Relaxed structures from a DFT study of these cases:
- Cl in place of one Ir atom 2.3 Å below the Al/Ir-terminated IrAl(110) surface
- Cl in place of one Ir atom 4.4 Å below the Al/Ir-terminated IrAl(110) surface

They can include metastable forms, forms that only their symmetry keeps from distorting, and reference structures, such as a clean host or a free molecule. Many lattices were held, and may come from another functional. Learned potentials proposed many of the starting structures, and made any amorphous part.

A slab (24 Al, 1 Cl and 23 Ir atoms), relaxed in rev-vdW-DF2 with the first 16 atoms held:
48
Lattice="7.3646 0 0 -2.4549 6.9434 0 0 0 24.1" pbc="T T F"
Al 3.682 0 5.5
Ir 6.137 0.868 5.5
Al 1.227 1.736 5.5
Ir 3.682 2.604 5.5
Al -1.227 3.472 5.5
Ir 1.227 4.34 5.5
Al 3.682 5.207 5.5
Ir -1.227 6.075 5.5
Al 0 0 7.626
Ir 2.455 0.868 7.626
Al 4.91 1.736 7.626
Ir 0 2.604 7.626
Al 2.455 3.472 7.626
Ir 4.91 4.34 7.626
Al 0 5.207 7.626
Ir 2.455 6.075 7.626
Al 1.223 1.74 9.742
Al -1.228 3.473 9.747
Al 3.686 5.207 9.742
Ir -1.231 6.07 9.748
Al 1.233 6.942 9.738
Ir 6.141 0.871 9.753
Ir 3.688 2.61 9.751
Ir 1.228 4.341 9.75
Ir 2.453 0.863 11.842
Al 4.915 1.735 11.893
Ir -0.005 2.608 11.877
Al 2.458 3.471 11.88
Ir 4.911 4.345 11.877
Al -0.012 5.213 11.889
Ir 2.464 6.072 11.86
Al -2.452 6.94 11.894
Ir 1.222 4.354 13.927
Ir 6.135 0.846 13.966
Al 1.236 1.739 14.001
Ir 3.7 2.628 13.958
Ir -1.256 6.062 14.005
Al 1.242 6.931 14.003
Al 6.075 3.516 14.134
Al 3.725 5.171 14.127
Ir 2.514 0.868 15.997
Ir -0.024 2.592 15.996
Ir 2.417 5.936 16.052
Al 0.094 0.093 16.228
Al 4.942 1.72 16.195
Al 2.383 3.407 16.155
Al 0.003 5.162 16.191
Cl 4.069 5.89 17.937

A slab (24 Al, 1 Cl and 23 Ir atoms), relaxed in rev-vdW-DF2 with the first 16 atoms held:
48
Lattice="7.3646 0 0 -2.4549 6.9434 0 0 0 24.1" pbc="T T F"
Al 3.682 0 5.5
Ir 6.137 0.868 5.5
Al 1.227 1.736 5.5
Ir 3.682 2.604 5.5
Al -1.227 3.472 5.5
Ir 1.227 4.34 5.5
Al 3.682 5.207 5.5
Ir -1.227 6.075 5.5
Al 0 0 7.626
Ir 2.455 0.868 7.626
Al 4.91 1.736 7.626
Ir 0 2.604 7.626
Al 2.455 3.472 7.626
Ir 4.91 4.34 7.626
Al 0 5.207 7.626
Ir 2.455 6.075 7.626
Al 1.225 1.735 9.749
Al -1.223 3.479 9.746
Al 3.683 5.21 9.749
Ir -1.228 6.076 9.71
Al 1.222 6.937 9.746
Ir 6.13 0.873 9.752
Ir 3.678 2.606 9.754
Ir 1.237 4.333 9.767
Al 7.354 0.008 11.88
Ir 2.444 0.862 11.851
Al 4.885 1.754 11.903
Ir -0.007 2.604 11.873
Ir 4.913 4.353 11.851
Al -0.008 5.214 11.878
Ir 2.453 6.082 11.872
Al 2.519 3.427 11.993
Ir 1.223 4.344 13.937
Ir 6.165 0.849 13.977
Al 1.264 1.766 14.042
Al -1.175 3.547 14.036
Al 3.667 5.164 14.042
Ir -1.263 6.101 13.956
Al 1.175 6.87 14.035
Cl 4.044 2.349 14.561
Ir 2.409 0.831 16.112
Ir -0.013 2.607 16.058
Ir 4.93 4.398 16.112
Ir 2.449 6.089 16.058
Al -0.01 5.216 16.247
Al -2.428 6.927 16.331
Al 2.371 3.532 16.521
Al 4.995 1.678 16.734

A slab (24 Al, 1 Cl and 23 Ir atoms), relaxed in rev-vdW-DF2 with the first 16 atoms held:
48
Lattice="7.3646 0 0 -2.4549 6.9434 0 0 0 24.1" pbc="T T F"
Al 3.682 0 5.5
Ir 6.137 0.868 5.5
Al 1.227 1.736 5.5
Ir 3.682 2.604 5.5
Al -1.227 3.472 5.5
Ir 1.227 4.34 5.5
Al 3.682 5.207 5.5
Ir -1.227 6.075 5.5
Al 0 0 7.626
Ir 2.455 0.868 7.626
Al 4.91 1.736 7.626
Ir 0 2.604 7.626
Al 2.455 3.472 7.626
Ir 4.91 4.34 7.626
Al 0 5.207 7.626
Ir 2.455 6.075 7.626
Al 3.68 0 9.743
Al 1.228 1.734 9.743
Al -1.228 3.474 9.743
Al 3.685 5.208 9.743
Ir -1.227 6.076 9.715
Ir 6.128 0.875 9.754
Ir 3.682 2.604 9.765
Ir 1.237 4.333 9.754
Ir 0.001 2.605 11.846
Ir 2.456 6.076 11.846
Al 0 0.001 11.86
Ir 2.452 0.864 11.867
Ir 4.914 4.345 11.867
Al 0.002 5.207 11.86
Al 4.859 1.773 11.98
Al 2.507 3.436 11.979
Ir 6.169 0.849 13.913
Ir 1.199 4.363 13.913
Ir -1.226 6.077 13.922
Al 3.691 0.003 14.013
Al 1.228 1.744 14.013
Al -1.225 3.467 14.014
Al 3.677 5.208 14.014
Cl 3.683 2.605 14.937
Ir 0.005 2.608 16.026
Ir 2.458 6.081 16.026
Ir 2.415 0.81 16.078
Ir 4.953 4.399 16.079
Al -0.052 5.247 16.281
Al -2.399 6.907 16.281
Al 5.133 1.587 16.628
Al 2.241 3.632 16.628

A slab (24 Al, 1 Cl and 23 Ir atoms), relaxed in rev-vdW-DF2 with the first 16 atoms held:
48
Lattice="7.3646 0 0 -2.4549 6.9434 0 0 0 24.1" pbc="T T F"
Al 3.682 0 5.5
Ir 6.137 0.868 5.5
Al 1.227 1.736 5.5
Ir 3.682 2.604 5.5
Al -1.227 3.472 5.5
Ir 1.227 4.34 5.5
Al 3.682 5.207 5.5
Ir -1.227 6.075 5.5
Al 0 0 7.626
Ir 2.455 0.868 7.626
Al 4.91 1.736 7.626
Ir 0 2.604 7.626
Al 2.455 3.472 7.626
Ir 4.91 4.34 7.626
Al 0 5.207 7.626
Ir 2.455 6.075 7.626
Al 3.687 0 9.737
Al 1.225 1.74 9.739
Al -1.22 3.474 9.739
Al 3.683 5.215 9.74
Ir -1.225 6.08 9.722
Ir 6.13 0.877 9.762
Ir 3.688 2.61 9.764
Ir 1.239 4.334 9.761
Ir 2.462 0.878 11.85
Al 0.003 0.008 11.875
Ir 0.004 2.605 11.867
Ir 4.925 4.357 11.861
Al 0.002 5.217 11.862
Ir 2.455 6.078 11.863
Al 4.864 1.779 11.97
Al 2.515 3.438 11.97
Ir 6.155 0.857 13.929
Ir 1.208 4.348 13.917
Ir -1.19 6.119 13.948
Al 3.702 0.131 14.002
Al 1.327 1.777 14.01
Al 6.031 3.434 13.999
Al 3.697 5.103 13.983
Ir 2.466 6.052 15.94
Ir -0.018 2.584 15.977
Ir 4.886 4.304 16.007
Ir 2.425 0.748 16.066
Al 2.469 3.441 16.11
Al -0.002 5.126 16.173
Al 4.872 6.919 16.197
Al 4.912 1.752 16.359
Cl 3.477 1.334 18.241

A slab (24 Al, 1 Cl and 23 Ir atoms), relaxed in rev-vdW-DF2 with the first 16 atoms held:
48
Lattice="7.3646 0 0 -2.4549 6.9434 0 0 0 24.1" pbc="T T F"
Al 3.682 0 5.5
Ir 6.137 0.868 5.5
Al 1.227 1.736 5.5
Ir 3.682 2.604 5.5
Al -1.227 3.472 5.5
Ir 1.227 4.34 5.5
Al 3.682 5.207 5.5
Ir -1.227 6.075 5.5
Al 0 0 7.626
Ir 2.455 0.868 7.626
Al 4.91 1.736 7.626
Ir 0 2.604 7.626
Al 2.455 3.472 7.626
Ir 4.91 4.34 7.626
Al 0 5.207 7.626
Ir 2.455 6.075 7.626
Ir 3.69 2.612 9.713
Al 6.126 3.464 9.742
Al 3.679 5.194 9.742
Al 3.648 0.007 9.787
Ir 6.135 0.849 9.757
Al 1.246 1.706 9.784
Ir 1.212 4.33 9.757
Ir -1.241 6.056 9.766
Al 4.953 1.727 11.863
Ir -0.038 2.592 11.865
Al 2.435 3.512 11.862
Ir 4.875 4.29 11.895
Al -0.04 5.207 11.912
Ir 2.456 6.037 11.866
Al 4.921 6.902 11.912
Cl 2.594 1.085 12.376
Ir 6.068 0.793 13.964
Ir 3.653 2.557 14.04
Ir 1.183 4.246 13.964
Ir -1.322 5.936 14.02
Al 6.082 3.398 14.105
Al 3.634 5.129 14.105
Al 1.072 1.676 14.192
Al 1.225 6.776 14.188
Ir 2.37 0.745 16.094
Ir -0.121 2.498 16.138
Ir 4.793 4.173 16.136
Ir 2.397 5.925 16.137
Al 4.82 1.589 16.367
Al 2.348 3.337 16.368
Al -0.105 5.097 16.361
Al 4.843 6.806 16.361

A slab (24 Al, 1 Cl and 23 Ir atoms), relaxed in rev-vdW-DF2 with the first 16 atoms held:
48
Lattice="7.3646 0 0 -2.4549 6.9434 0 0 0 24.1" pbc="T T F"
Al 3.682 0 5.5
Ir 6.137 0.868 5.5
Al 1.227 1.736 5.5
Ir 3.682 2.604 5.5
Al -1.227 3.472 5.5
Ir 1.227 4.34 5.5
Al 3.682 5.207 5.5
Ir -1.227 6.075 5.5
Al 0 0 7.626
Ir 2.455 0.868 7.626
Al 4.91 1.736 7.626
Ir 0 2.604 7.626
Al 2.455 3.472 7.626
Ir 4.91 4.34 7.626
Al 0 5.207 7.626
Ir 2.455 6.075 7.626
Al 1.229 1.734 9.696
Ir 3.709 2.619 9.729
Al -1.227 3.471 9.746
Ir -1.233 6.045 9.729
Al 3.649 0.023 9.822
Ir 6.144 0.865 9.778
Ir 1.232 4.334 9.778
Al 3.688 5.203 9.751
Al 4.861 1.709 11.924
Ir -0.061 2.646 11.889
Al 2.526 3.551 11.918
Ir 4.943 4.316 11.91
Al 0.008 5.261 11.924
Ir 2.452 6.077 11.901
Al 4.858 6.849 11.918
Cl 2.004 1.187 12.121
Ir 6.166 0.86 13.987
Ir 1.244 4.314 13.987
Ir 3.758 2.625 14.054
Al 3.709 5.188 14.135
Ir -1.223 5.996 14.054
Al 1.257 6.922 14.089
Al -1.226 3.469 14.172
Al 1.174 1.772 14.257
Ir 2.483 0.847 16.094
Ir 2.459 6.072 16.105
Ir -0.021 2.618 16.188
Ir 4.889 4.353 16.223
Al 0.009 0 16.365
Al 4.909 1.737 16.362
Al 2.457 3.462 16.364
Al -0.002 5.207 16.362
